Relaxed crystal structures

PtCdSn (F-43m), relaxed in PBE:
{"group": "F-43m", "cell": {"a": 6.454}, "sites": [["Cd", "4a", 0, 0, 0], ["Pt", "4c", 0.25, 0.25, 0.25], ["Sn", "4b", 0.5, 0.5, 0.5]]}

PtInGa (F-43m), relaxed in PBE:
{"group": "F-43m", "cell": {"a": 6.267}, "sites": [["In", "4a", 0, 0, 0], ["Pt", "4c", 0.25, 0.25, 0.25], ["Ga", "4b", 0.5, 0.5, 0.5]]}
